Relaxed point defects in In6WO12 (R-3)

Each is one defect in a periodic cell, named by the atoms that it adds and removes. Nearby atoms may have rearranged, and its site needn't be the most stable one. Unless it was free, the lattice is the bulk crystal's, which may come from another functional.

One O vacancy (In24O47W4, charge +2), loosely relaxed in r2SCAN:
75
Lattice="-4.7584 -8.2418 0 4.7584 -8.2418 0 0 -5.4945 11.9342" pbc="T T T"
In -2.264 -10.599 0.146
W 4.682 -8.234 0.071
In 1.394 -9.214 0.175
In 0.926 -13.086 0.305
O -1.097 -12.57 0.454
O 1.984 -11.165 0.53
O -0.777 -9.224 0.512
O 0.909 -15.191 1.087
O 3.146 -8.038 1.122
O 0.527 -1.521 1.069
O -0.875 -6.852 1.931
O 1.579 -5.553 1.878
O -0.704 -4.043 1.938
O -2.031 -10.806 2.368
O 1.156 -9.363 2.442
O 0.851 -12.792 2.467
In -1.357 -12.734 2.71
In -0.857 -8.955 2.747
In 2.219 -11.264 2.794
W 0.012 -5.493 2.986
In 1.353 -14.723 3.194
In -3.903 -10.319 3.198
In 2.539 -7.981 3.246
O -0.875 -14.648 3.484
O -2.759 -8.425 3.525
O 3.613 -9.884 3.579
O -1.608 -5.403 4.032
O 0.739 -6.929 4.067
O 0.9 -4.206 4.092
O -1.017 -12.229 4.856
O -0.621 -9.556 4.869
O 1.628 -11.238 4.964
O 1.099 -14.867 5.427
O -3.873 -10.07 5.432
O 2.828 -8.043 5.498
In -0.856 -14.29 5.626
In -2.539 -8.529 5.732
In 3.451 -10.027 5.776
W 0 -10.969 5.936
In 2.522 -13.445 6.125
In -3.353 -11.973 6.192
In 0.887 -7.507 6.176
O 3.935 -11.948 6.532
O -1.149 -7.165 6.49
O -2.601 -13.917 6.69
O 0.521 -12.587 6.99
O -1.589 -10.781 7.044
O 0.96 -9.712 7.02
O 1.468 -16.504 7.834
O -0.868 -17.778 7.892
O 2.742 -13.576 8.356
O 0.75 -7.283 8.38
O -3.609 -12.083 8.45
In 3.885 -11.765 8.73
In -1.399 -7.268 8.742
In -2.704 -14.031 8.928
W 0.102 -16.685 9.073
In 0.891 -12.983 9.137
In 1.309 -9.188 9.102
In -2.072 -10.833 9.161
O -1.135 -12.76 9.506
O 2.018 -11.115 9.47
O -0.9 -9.173 9.505
O -1.633 -16.09 9.666
O 0.801 -15.135 9.881
O 0.72 -17.998 10.096
O 3.696 -15.003 10.884
O 4.125 -12.304 10.853
O -3.12 -14.022 11.016
O 1.174 -9.269 11.304
O 0.92 -12.792 11.353
O -1.956 -10.86 11.385
In 2.224 -11.211 11.716
In -1.296 -12.797 11.765
In -0.842 -8.894 11.757

One W vacancy (In24O48W3, charge -6), relaxed in r2SCAN:
75
Lattice="-4.7584 -8.2418 0 4.7584 -8.2418 0 0 -5.4945 11.9342" pbc="T T T"
In 0.83 -13.214 0.132
In -2.342 -10.592 0.129
In 1.517 -9.157 0.13
O -1.134 -12.489 0.62
O 1.874 -11.218 0.621
O -0.735 -9.252 0.622
O 2.735 -7.694 1.107
O -3.267 -6.758 1.11
O 0.541 -2.032 1.106
O -0.659 -6.917 1.98
O 1.571 -5.36 1.985
O -0.9 -4.205 1.988
O 0.782 -12.767 2.603
O -1.928 -10.773 2.603
O 1.152 -9.423 2.602
In -1.323 -12.716 2.759
In 2.161 -11.269 2.759
In -0.833 -8.976 2.759
W 0.002 -5.494 2.985
In 1.36 -14.704 3.141
In -3.896 -10.308 3.138
In 2.539 -7.952 3.14
O -0.864 -14.654 3.575
O 3.61 -9.902 3.57
O -2.741 -8.405 3.571
O 0.774 -6.902 4.115
O -1.601 -5.466 4.119
O 0.835 -4.122 4.116
O -0.991 -12.268 4.931
O 1.611 -11.21 4.933
O -0.608 -9.484 4.934
O 1.113 -14.849 5.426
O -3.896 -10.022 5.425
O 2.788 -8.097 5.427
In -0.884 -14.42 5.766
In 3.416 -10.041 5.764
In -2.527 -8.505 5.764
W 0.002 -10.989 5.966
In 2.529 -13.473 6.168
In -3.413 -11.936 6.168
In 0.887 -7.557 6.166
O -2.785 -13.88 6.505
O 3.899 -11.956 6.506
O -1.111 -7.128 6.505
O 0.611 -12.493 6.998
O -1.608 -10.768 6.999
O 0.995 -9.71 7
O -0.83 -17.855 7.815
O 1.604 -16.511 7.813
O -0.771 -15.075 7.817
O 2.743 -13.572 8.361
O -3.607 -12.075 8.362
O 0.867 -7.323 8.357
In -2.536 -14.026 8.792
In 3.899 -11.67 8.793
In -1.357 -7.273 8.79
W 0.001 -16.484 8.947
In 0.836 -13.001 9.173
In -2.157 -10.708 9.173
In 1.326 -9.261 9.173
O -1.149 -12.555 9.33
O 1.931 -11.204 9.329
O -0.779 -9.21 9.328
O 0.903 -17.773 9.943
O -1.568 -16.618 9.947
O 0.663 -15.061 9.952
O -0.537 -19.945 10.825
O 3.27 -15.219 10.822
O -2.732 -14.284 10.825
O 0.739 -12.725 11.31
O -1.871 -10.759 11.31
O 1.137 -9.488 11.311
In -1.514 -12.82 11.802
In 2.345 -11.384 11.803
In -0.826 -8.763 11.8

One W vacancy (In24O48W3, charge -5, atomic moments summing to 0.8 μB), loosely relaxed in r2SCAN:
75
Lattice="-4.7584 -8.2418 0 4.7584 -8.2418 0 0 -5.4945 11.9342" pbc="T T T"
In 0.821 -13.2 0.123
In -2.34 -10.611 0.148
In 1.496 -9.168 0.131
O -1.136 -12.493 0.616
O 1.885 -11.214 0.605
O -0.752 -9.248 0.603
O 2.772 -7.705 1.091
O -3.286 -6.779 1.094
O 0.533 -2.014 1.101
O -0.69 -6.913 1.976
O 1.577 -5.397 1.976
O -0.886 -4.198 1.985
O 0.795 -12.778 2.566
O -1.931 -10.778 2.582
O 1.157 -9.406 2.555
In -1.323 -12.722 2.76
In 2.164 -11.268 2.758
In -0.837 -8.976 2.76
W 0.004 -5.497 2.988
In -3.897 -10.307 3.142
In 1.362 -14.707 3.151
In 2.547 -7.956 3.152
O -0.858 -14.659 3.566
O 3.606 -9.898 3.565
O -2.746 -8.408 3.564
O 0.772 -6.913 4.104
O -1.599 -5.467 4.115
O 0.84 -4.128 4.106
O -0.986 -12.27 4.927
O 1.608 -11.206 4.926
O -0.609 -9.489 4.927
O 1.116 -14.847 5.427
O -3.897 -10.025 5.423
O 2.788 -8.095 5.429
In -0.881 -14.42 5.767
In 3.415 -10.04 5.766
In -2.529 -8.507 5.762
W 0.002 -10.989 5.966
In 2.532 -13.471 6.17
In -3.412 -11.937 6.166
In 0.885 -7.557 6.164
O -2.785 -13.882 6.503
O 3.9 -11.952 6.509
O -1.113 -7.131 6.505
O 0.613 -12.488 7.005
O -1.604 -10.772 7.006
O 0.99 -9.707 7.005
O -0.837 -17.849 7.825
O 1.602 -16.512 7.817
O -0.768 -15.064 7.827
O 2.749 -13.57 8.368
O -3.603 -12.079 8.367
O 0.861 -7.318 8.365
In -2.543 -14.021 8.778
In 3.9 -11.67 8.79
In -1.359 -7.272 8.78
W 0 -16.481 8.944
In 0.84 -13.002 9.173
In -2.161 -10.71 9.175
In 1.326 -9.255 9.172
O -1.153 -12.571 9.377
O 1.934 -11.199 9.351
O -0.792 -9.2 9.365
O 0.889 -17.779 9.947
O -1.574 -16.58 9.956
O 0.693 -15.064 9.956
O -0.53 -19.96 10.83
O 3.287 -15.201 10.836
O -2.767 -14.272 10.839
O 0.755 -12.73 11.329
O -1.881 -10.762 11.328
O 1.138 -9.484 11.316
In -1.492 -12.81 11.801
In 2.343 -11.365 11.784
In -0.818 -8.776 11.808

One In vacancy (In23O48W4, charge -3), loosely relaxed in r2SCAN:
75
Lattice="-4.7584 -8.2418 0 4.7584 -8.2418 0 0 -5.4945 11.9342" pbc="T T T"
W -4.734 -8.245 0.001
In 0.871 -13.045 0.226
In -2.192 -10.747 0.204
In 1.355 -9.215 0.217
O -0.852 -9.192 0.544
O -1.142 -12.662 0.561
O 1.987 -11.156 0.576
O -4.048 -9.717 1.04
O 3.164 -8.14 1.031
O 0.95 -15.194 1.051
O 1.53 -5.615 1.828
O -0.912 -6.829 1.886
O -0.687 -4.014 1.891
O 0.836 -12.798 2.439
O -1.954 -10.823 2.409
O 1.146 -9.342 2.446
In -1.426 -12.796 2.834
In 2.227 -11.315 2.818
In -0.853 -8.943 2.839
W -0.019 -5.522 2.94
In -3.86 -10.314 3.178
O -0.895 -14.701 3.277
In 1.199 -14.705 3.308
In 2.572 -7.999 3.267
O 3.66 -9.929 3.493
O -2.786 -8.409 3.477
O 0.637 -6.906 4.019
O -1.602 -5.254 3.989
O 1.007 -4.173 3.955
O -0.952 -12.034 4.798
O 1.603 -11.122 4.904
O -0.621 -9.344 4.98
O 1.197 -14.871 5.417
O -3.867 -10.073 5.417
O 2.665 -8.218 5.355
In 3.422 -10.03 5.76
In -2.547 -8.469 5.771
W -0.013 -11.011 5.979
In -3.38 -12.011 6.11
In 2.503 -13.475 6.157
In 0.898 -7.561 6.167
O -2.901 -13.919 6.54
O 3.878 -11.945 6.501
O -1.105 -7.094 6.58
O -1.602 -10.872 7.047
O 0.729 -12.359 7.06
O 0.897 -9.643 7.069
O -0.902 -17.8 7.896
O 1.645 -16.718 7.936
O -0.6 -14.981 8.089
O 2.757 -13.574 8.43
O -3.647 -12.054 8.403
O 0.88 -7.3 8.485
In -2.533 -13.958 8.62
In 3.874 -11.686 8.733
In -1.328 -7.273 8.765
W -0.003 -16.471 8.942
In 0.83 -13.108 9.126
In -2.264 -10.658 9.139
In 1.346 -9.222 9.145
O -1.149 -12.592 9.49
O 1.982 -11.166 9.503
O -0.851 -9.194 9.525
O 0.687 -17.973 10.07
O -1.56 -16.447 10.07
O 1.033 -15.217 10.061
O -3.154 -13.873 10.831
O 4.071 -12.304 10.863
O -0.886 -6.843 10.875
O 0.845 -12.81 11.365
O -1.977 -10.835 11.41
O 1.135 -9.362 11.385
In -1.365 -12.79 11.706
In 2.221 -11.284 11.712
In -0.868 -8.932 11.739

One In vacancy (In23O48W4, charge -2, atomic moments summing to 0.8 μB), loosely relaxed in r2SCAN:
75
Lattice="-4.7584 -8.2418 0 4.7584 -8.2418 0 0 -5.4945 11.9342" pbc="T T T"
W -4.74 -8.247 0.002
In 0.868 -13.039 0.208
In -2.195 -10.736 0.201
In 1.358 -9.213 0.216
O -1.144 -12.657 0.558
O 1.991 -11.152 0.574
O -0.845 -9.191 0.551
O 0.956 -15.181 1.041
O 3.17 -8.12 1.046
O -4.049 -9.706 1.051
O -0.926 -6.816 1.9
O 1.55 -5.644 1.853
O -0.667 -4.003 1.915
O 0.845 -12.785 2.429
O -1.96 -10.827 2.414
O 1.153 -9.327 2.451
In -1.402 -12.798 2.818
In 2.226 -11.293 2.814
In -0.85 -8.955 2.832
W -0.011 -5.521 2.95
In 1.256 -14.702 3.237
In -3.872 -10.32 3.172
O -0.853 -14.692 3.347
In 2.579 -7.971 3.252
O 3.652 -9.905 3.51
O -2.773 -8.409 3.5
O 0.635 -6.901 4.038
O -1.616 -5.274 4.002
O 1.004 -4.179 3.978
O -0.951 -12.038 4.796
O 1.611 -11.13 4.914
O -0.599 -9.339 4.99
O 1.197 -14.869 5.399
O -3.876 -10.071 5.41
O 2.658 -8.182 5.369
In 3.421 -10.016 5.76
In -2.54 -8.507 5.772
W -0.012 -11.027 5.978
In -3.382 -12.004 6.109
In 2.506 -13.439 6.158
In 0.835 -7.624 6.155
O -2.908 -13.954 6.539
O 3.895 -11.933 6.503
O -1.152 -7.079 6.56
O -1.61 -10.864 7.037
O 0.714 -12.376 7.058
O 0.911 -9.659 7.075
O -0.896 -17.794 7.879
O 1.635 -16.711 7.916
O -0.609 -14.983 8.063
O 2.758 -13.561 8.42
O -3.631 -12.101 8.377
O 0.841 -7.296 8.454
In -2.529 -14.001 8.672
In 3.89 -11.674 8.741
In -1.372 -7.267 8.783
W -0.007 -16.468 8.926
In 0.841 -13.095 9.139
In -2.259 -10.679 9.139
In 1.327 -9.218 9.152
O -1.146 -12.606 9.489
O 1.99 -11.158 9.504
O -0.867 -9.189 9.521
O 0.666 -18.006 10.038
O 1.052 -15.23 10.044
O -1.574 -16.42 10.052
O -3.144 -13.888 10.843
O 4.079 -12.308 10.859
O -0.888 -6.837 10.885
O 0.848 -12.81 11.368
O -1.976 -10.833 11.404
O 1.131 -9.358 11.388
In -1.365 -12.787 11.715
In 2.22 -11.28 11.713
In -0.869 -8.938 11.745

One interstitial O atom (In24O49W4, charge -3, atomic moments summing to 0.9 μB), loosely relaxed in r2SCAN:
77
Lattice="-4.7584 -8.2418 0 4.7584 -8.2418 0 0 -5.4945 11.9342" pbc="T T T"
In 0.831 -13.028 0.206
In -2.182 -10.695 0.213
In 1.347 -9.248 0.208
O -1.198 -12.654 0.523
O 2.034 -11.195 0.512
O -0.845 -9.126 0.514
O 0.914 -15.158 1.026
O -4.053 -9.683 1.02
O 3.157 -8.13 1.021
O -1.049 -6.731 2.021
O 1.6 -5.84 2.024
O -0.501 -3.907 2.027
O 0.737 -12.758 2.354
O -1.899 -10.748 2.36
O 1.158 -9.476 2.35
In -1.451 -12.764 2.821
In 2.25 -11.347 2.811
In -0.806 -8.854 2.821
In 1.358 -14.684 3.128
In -3.889 -10.327 3.119
In 2.51 -7.951 3.12
W -0.018 -5.478 3.266
O -0.813 -14.712 3.526
O 3.626 -9.822 3.524
O -2.818 -8.419 3.521
O 2.86 -13.274 3.879
O -3.418 -12.325 3.899
O 0.563 -7.371 3.885
O -0.745 -12.374 4.882
O 1.575 -10.956 4.882
O -0.821 -9.652 4.884
O -0.032 -5.472 5.272
O 1.228 -14.888 5.445
O -3.991 -10.1 5.443
O 2.765 -7.978 5.448
In -0.755 -14.418 5.757
In 3.338 -9.929 5.756
In -2.585 -8.626 5.753
W 0 -10.992 5.964
In 2.698 -13.511 6.133
In -3.546 -12.067 6.126
In 0.835 -7.375 6.109
O -2.544 -13.846 6.641
O -1.196 -7.372 6.649
O 3.733 -11.75 6.664
O 0.734 -12.436 7.019
O -1.622 -10.907 7.014
O 0.888 -9.634 7.012
O -1.096 -17.641 7.937
O 1.559 -16.846 7.942
O -0.461 -14.948 7.94
O 2.799 -13.613 8.404
O -3.666 -12.105 8.399
O 0.878 -7.259 8.394
In -2.494 -14.005 8.788
In 3.865 -11.637 8.803
In -1.357 -7.322 8.792
W -0.001 -16.482 8.964
In 0.875 -13.071 9.106
In -2.24 -10.707 9.104
In 1.368 -9.192 9.1
O -1.112 -12.602 9.509
O 1.955 -11.145 9.517
O -0.841 -9.222 9.512
O 0.56 -18.027 10.032
O -1.604 -16.211 10.042
O 1.039 -15.229 10.041
O -3.152 -13.815 10.853
O 4.028 -12.298 10.868
O -0.87 -6.848 10.858
O 0.851 -12.816 11.366
O -2.005 -10.816 11.372
O 1.154 -9.336 11.369
In -1.334 -12.708 11.809
In 2.146 -11.285 11.818
In -0.82 -8.974 11.811
W 0.003 -5.494 11.902

One interstitial W atom (In24O48W5, charge +6), loosely relaxed in r2SCAN:
77
Lattice="-4.7584 -8.2418 0 4.7584 -8.2418 0 0 -5.4945 11.9342" pbc="T T T"
W -0.002 -16.483 0.081
In 0.86 -13.049 0.183
In -2.216 -10.705 0.186
In 1.354 -9.215 0.184
O -1.118 -12.606 0.576
O 1.96 -11.15 0.575
O -0.842 -9.214 0.577
O 0.963 -15.213 1.104
O -4.144 -9.723 1.093
O 3.166 -8.033 1.095
O -0.977 -6.842 1.832
O 1.654 -5.668 1.838
O -0.682 -3.974 1.843
O 0.876 -12.807 2.498
O -2.013 -10.838 2.497
O 1.137 -9.325 2.499
W -0.002 -5.497 2.49
In -1.271 -12.722 2.797
In 2.137 -11.224 2.795
In -0.865 -9.024 2.796
In 1.296 -14.73 3.176
In -3.889 -10.237 3.173
In 2.589 -7.994 3.174
O -0.921 -14.627 3.587
O 3.611 -9.959 3.582
O -2.691 -8.373 3.586
O 0.631 -6.838 3.989
O -1.48 -5.371 3.994
O 0.85 -4.276 3.993
O -1.145 -12.207 5.083
O 1.629 -11.368 5.084
O -0.481 -9.391 5.082
W 0.005 -5.492 5.236
O 1.106 -14.764 5.373
O -3.822 -10.059 5.376
O 2.716 -8.142 5.378
In -0.963 -14.494 5.755
In 3.519 -10.07 5.751
In -2.553 -8.402 5.755
W 0.001 -10.99 6.089
O -3.13 -13.88 6.223
O 4.071 -12.255 6.221
O -0.937 -6.83 6.217
In 2.105 -13.259 6.33
In -3.014 -11.675 6.331
In 0.912 -8.035 6.331
O 0.33 -12.517 7.193
O -1.488 -10.511 7.196
O 1.148 -9.94 7.202
O -0.691 -17.972 7.764
O 1.638 -16.329 7.766
O -0.946 -15.141 7.767
O 2.77 -13.461 8.33
O -3.526 -12.151 8.33
O 0.756 -7.355 8.332
W -0.002 -16.482 8.892
In -2.583 -14.133 8.857
In 4.017 -11.65 8.858
In -1.435 -7.181 8.859
In 0.885 -12.977 9.288
In -2.164 -10.759 9.292
In 1.281 -9.23 9.293
O -1.168 -12.698 9.527
O 2.067 -11.145 9.53
O -0.896 -9.122 9.534
O 0.719 -17.907 9.909
O -1.591 -16.396 9.915
O 0.87 -15.151 9.915
O -0.504 -20.439 10.907
O 3.68 -14.943 10.907
O -3.171 -14.064 10.909
O 0.876 -12.783 11.436
O -1.991 -10.853 11.443
O 1.116 -9.34 11.443
In -1.404 -12.861 11.666
In 2.324 -11.275 11.67
In -0.914 -8.838 11.673

One interstitial W atom (In24O48W5, charge +5, atomic moments summing to 0.9 μB), loosely relaxed in r2SCAN:
77
Lattice="-4.7584 -8.2418 0 4.7584 -8.2418 0 0 -5.4945 11.9342" pbc="T T T"
W -0.001 -16.483 0.079
In 0.854 -13.046 0.186
In -2.211 -10.7 0.189
In 1.355 -9.22 0.186
O -1.123 -12.601 0.57
O 1.958 -11.155 0.57
O -0.836 -9.211 0.57
O 0.951 -15.202 1.108
O -4.128 -9.714 1.099
O 3.166 -8.052 1.101
O -0.97 -6.845 1.841
O 1.655 -5.665 1.844
O -0.684 -3.979 1.847
O 0.849 -12.8 2.49
O -1.993 -10.819 2.488
O 1.144 -9.351 2.49
W 0 -5.496 2.556
In -1.299 -12.721 2.797
In 2.149 -11.247 2.796
In -0.851 -9.001 2.796
In 1.274 -14.72 3.192
In -3.869 -10.225 3.188
In 2.592 -8.018 3.19
O -0.936 -14.63 3.585
O 3.621 -9.973 3.579
O -2.686 -8.359 3.582
O 0.654 -6.946 4.002
O -1.583 -5.338 4.005
O 0.932 -4.205 4.002
O -1.125 -12.203 5.069
O 1.617 -11.353 5.073
O -0.487 -9.411 5.068
W 0.002 -5.495 5.113
O 1.078 -14.768 5.395
O -3.811 -10.033 5.394
O 2.736 -8.165 5.397
In -0.988 -14.492 5.763
In 3.53 -10.093 5.758
In -2.54 -8.383 5.761
W -0.002 -10.988 6.076
O -3.117 -13.893 6.201
O 4.075 -12.237 6.2
O -0.954 -6.838 6.198
In 2.147 -13.268 6.308
In -3.048 -11.709 6.31
In 0.903 -7.989 6.311
O 0.375 -12.506 7.189
O -1.504 -10.557 7.192
O 1.115 -9.903 7.197
O -0.714 -17.965 7.785
O 1.643 -16.354 7.787
O -0.928 -15.124 7.789
O 2.773 -13.473 8.339
O -3.539 -12.148 8.342
O 0.767 -7.346 8.344
In -2.589 -14.113 8.841
In 4.002 -11.666 8.841
In -1.413 -7.184 8.84
W -0.002 -16.482 8.901
In 0.884 -12.983 9.275
In -2.172 -10.755 9.28
In 1.286 -9.227 9.282
O -1.166 -12.694 9.532
O 2.063 -11.144 9.534
O -0.897 -9.126 9.537
O 0.714 -17.911 9.924
O -1.595 -16.389 9.927
O 0.877 -15.15 9.927
O -0.521 -20.45 10.908
O 3.698 -14.953 10.907
O -3.171 -14.043 10.909
O 0.88 -12.788 11.433
O -1.999 -10.852 11.44
O 1.12 -9.332 11.441
In -1.394 -12.848 11.68
In 2.309 -11.27 11.682
In -0.91 -8.851 11.684

One interstitial In atom (In25O48W4, charge +3), loosely relaxed in r2SCAN:
77
Lattice="-4.7584 -8.2418 0 4.7584 -8.2418 0 0 -5.4945 11.9342" pbc="T T T"
W 0 -16.484 0.022
In 0.862 -13.036 0.202
In -2.205 -10.714 0.204
In 1.341 -9.219 0.201
O -1.136 -12.63 0.571
O 1.99 -11.152 0.572
O -0.856 -9.184 0.572
O 0.935 -15.181 1.071
O -4.101 -9.707 1.066
O 3.157 -8.076 1.066
O -0.971 -6.803 1.825
O 1.623 -5.683 1.831
O -0.648 -3.993 1.839
O 0.831 -12.789 2.468
O -1.973 -10.809 2.468
O 1.142 -9.373 2.47
W 0.001 -5.497 2.626
In -1.344 -12.74 2.807
In 2.189 -11.278 2.807
In -0.845 -8.95 2.806
In 1.327 -14.7 3.177
In -3.878 -10.285 3.175
In 2.548 -7.984 3.175
O -0.91 -14.649 3.573
O 3.623 -9.941 3.568
O -2.714 -8.373 3.569
O 0.626 -6.958 3.966
O -1.584 -5.31 3.97
O 0.957 -4.216 3.971
O -1.07 -12.211 5.005
O 1.597 -11.309 5.006
O -0.52 -9.449 5.006
O 1.078 -14.786 5.405
O -3.826 -10.023 5.404
O 2.748 -8.157 5.405
In -0.001 -5.493 5.419
In -0.966 -14.494 5.772
In 3.518 -10.074 5.77
In -2.554 -8.398 5.771
W 0 -10.986 6.031
In 2.143 -13.247 6.247
In -3.027 -11.716 6.244
In 0.886 -8 6.252
O -2.889 -13.841 6.444
O 3.914 -12.063 6.443
O -1.026 -7.061 6.442
O 0.372 -12.514 7.144
O -1.506 -10.552 7.146
O 1.133 -9.904 7.147
O -0.78 -17.888 7.839
O 1.609 -16.454 7.841
O -0.829 -15.104 7.842
O 2.711 -13.533 8.34
O -3.558 -12.064 8.339
O 0.848 -7.37 8.344
In -2.581 -14.053 8.752
In 3.946 -11.689 8.752
In -1.369 -7.223 8.754
W -0.002 -16.484 8.936
In 0.862 -13.027 9.254
In -2.198 -10.714 9.256
In 1.335 -9.223 9.259
O -1.168 -12.656 9.5
O 2.03 -11.164 9.502
O -0.863 -9.143 9.505
O 0.713 -17.911 9.99
O -1.593 -16.39 9.994
O 0.879 -15.152 9.992
O -3.174 -13.959 10.856
O 4.164 -12.252 10.855
O -0.985 -6.754 10.856
O 0.858 -12.785 11.42
O -1.984 -10.834 11.424
O 1.126 -9.353 11.427
In -1.397 -12.827 11.661
In 2.291 -11.282 11.664
In -0.892 -8.863 11.668

One interstitial In atom (In25O48W4, charge +1, atomic moments summing to 1.9 μB), loosely relaxed in r2SCAN:
77
Lattice="-4.7584 -8.2418 0 4.7584 -8.2418 0 0 -5.4945 11.9342" pbc="T T T"
W -0.001 -16.484 0.028
In 0.857 -13.027 0.213
In -2.193 -10.713 0.218
In 1.334 -9.23 0.218
O -1.137 -12.614 0.559
O 1.975 -11.163 0.561
O -0.839 -9.192 0.56
O 0.904 -15.163 1.066
O -4.066 -9.685 1.064
O 3.163 -8.12 1.066
O -1.045 -6.842 1.819
O 1.699 -5.74 1.833
O -0.631 -3.905 1.828
O 0.794 -12.782 2.464
O -1.946 -10.786 2.462
O 1.154 -9.411 2.464
W 0.001 -5.496 2.555
In -1.389 -12.745 2.834
In 2.212 -11.32 2.844
In -0.823 -8.913 2.838
In 1.33 -14.696 3.187
In -3.872 -10.29 3.184
In 2.538 -7.986 3.187
O -0.895 -14.664 3.577
O 3.625 -9.921 3.569
O -2.739 -8.384 3.564
O 0.605 -7.051 3.915
O -1.642 -5.244 3.902
O 1.05 -4.189 3.921
O -1.079 -12.245 5.03
O -0.547 -9.403 5.024
O 1.657 -11.318 5.052
In 0.004 -5.492 5.292
O 1.095 -14.823 5.416
O -3.865 -10.018 5.417
O 2.76 -8.137 5.426
In -0.946 -14.475 5.784
In 3.486 -10.08 5.777
In -2.527 -8.435 5.783
W -0.009 -10.994 6.035
In 2.166 -13.254 6.249
In -3.056 -11.724 6.249
In 0.864 -7.99 6.235
O -2.914 -13.858 6.428
O 3.976 -12.08 6.435
O -1.037 -6.997 6.429
O 0.385 -12.586 7.146
O -1.582 -10.509 7.134
O 1.144 -9.87 7.153
O -0.773 -17.898 7.857
O 1.61 -16.428 7.869
O -0.85 -15.116 7.862
O 2.731 -13.525 8.371
O -3.561 -12.077 8.367
O 0.839 -7.358 8.356
In -2.59 -14.042 8.746
In -1.35 -7.215 8.748
In 3.943 -11.698 8.753
W -0.002 -16.481 8.945
In 0.859 -13.022 9.239
In -2.192 -10.708 9.238
In 1.337 -9.222 9.244
O -1.169 -12.654 9.508
O 2.029 -11.161 9.51
O -0.859 -9.139 9.513
O 0.721 -17.909 9.997
O -1.594 -16.402 10.008
O 0.858 -15.143 10.007
O -3.169 -13.95 10.853
O 4.15 -12.252 10.859
O -0.975 -6.762 10.855
O 0.865 -12.792 11.411
O -1.992 -10.834 11.411
O 1.13 -9.342 11.417
In -1.387 -12.825 11.674
In 2.28 -11.271 11.678
In -0.896 -8.873 11.681

One interstitial In atom (In25O48W4, charge +2, atomic moments summing to 0.9 μB), loosely relaxed in r2SCAN:
77
Lattice="-4.7584 -8.2418 0 4.7584 -8.2418 0 0 -5.4945 11.9342" pbc="T T T"
W -0.001 -16.484 0.024
In 0.861 -13.035 0.206
In -2.202 -10.716 0.208
In 1.339 -9.22 0.206
O -1.139 -12.63 0.567
O 1.99 -11.155 0.569
O -0.855 -9.182 0.57
O 0.93 -15.178 1.064
O -4.096 -9.705 1.061
O 3.157 -8.083 1.06
O -0.983 -6.809 1.816
O 1.638 -5.693 1.83
O -0.644 -3.978 1.829
O 0.819 -12.786 2.458
O -1.962 -10.803 2.459
O 1.146 -9.385 2.459
W 0 -5.496 2.599
In -1.356 -12.74 2.817
In 2.194 -11.292 2.82
In -0.834 -8.939 2.817
In 1.32 -14.698 3.182
In -3.87 -10.281 3.181
In 2.548 -7.991 3.18
O -0.906 -14.653 3.564
O 3.625 -9.936 3.56
O -2.72 -8.377 3.559
O 0.618 -6.986 3.945
O -1.599 -5.289 3.947
O 0.983 -4.209 3.951
O -1.059 -12.227 5.003
O 1.611 -11.292 5.013
O -0.535 -9.449 5.001
O 1.084 -14.811 5.408
O -3.845 -10.017 5.409
O 2.766 -8.143 5.41
In 0 -5.493 5.374
In -0.951 -14.48 5.779
In 3.499 -10.071 5.776
In -2.542 -8.418 5.778
W -0.002 -10.991 6.039
In 2.14 -13.256 6.247
In -3.03 -11.708 6.247
In 0.888 -8.004 6.249
O -2.896 -13.852 6.448
O 3.931 -12.062 6.449
O -1.036 -7.04 6.447
O 0.356 -12.535 7.146
O -1.514 -10.524 7.144
O 1.149 -9.906 7.151
O -0.776 -17.888 7.857
O 1.605 -16.449 7.863
O -0.835 -15.111 7.861
O 2.714 -13.531 8.355
O -3.559 -12.066 8.352
O 0.845 -7.364 8.356
In -2.583 -14.044 8.748
In 3.94 -11.692 8.748
In -1.361 -7.224 8.749
W -0.003 -16.483 8.94
In 0.856 -13.03 9.249
In -2.199 -10.707 9.247
In 1.339 -9.223 9.25
O -1.168 -12.65 9.5
O 2.024 -11.165 9.504
O -0.86 -9.145 9.507
O 0.719 -17.909 10.006
O -1.593 -16.399 10.012
O 0.868 -15.146 10.008
O -3.172 -13.957 10.854
O 4.16 -12.251 10.854
O -0.984 -6.756 10.855
O 0.856 -12.782 11.421
O -1.98 -10.835 11.423
O 1.123 -9.354 11.426
In -1.394 -12.828 11.662
In 2.288 -11.28 11.668
In -0.894 -8.865 11.67
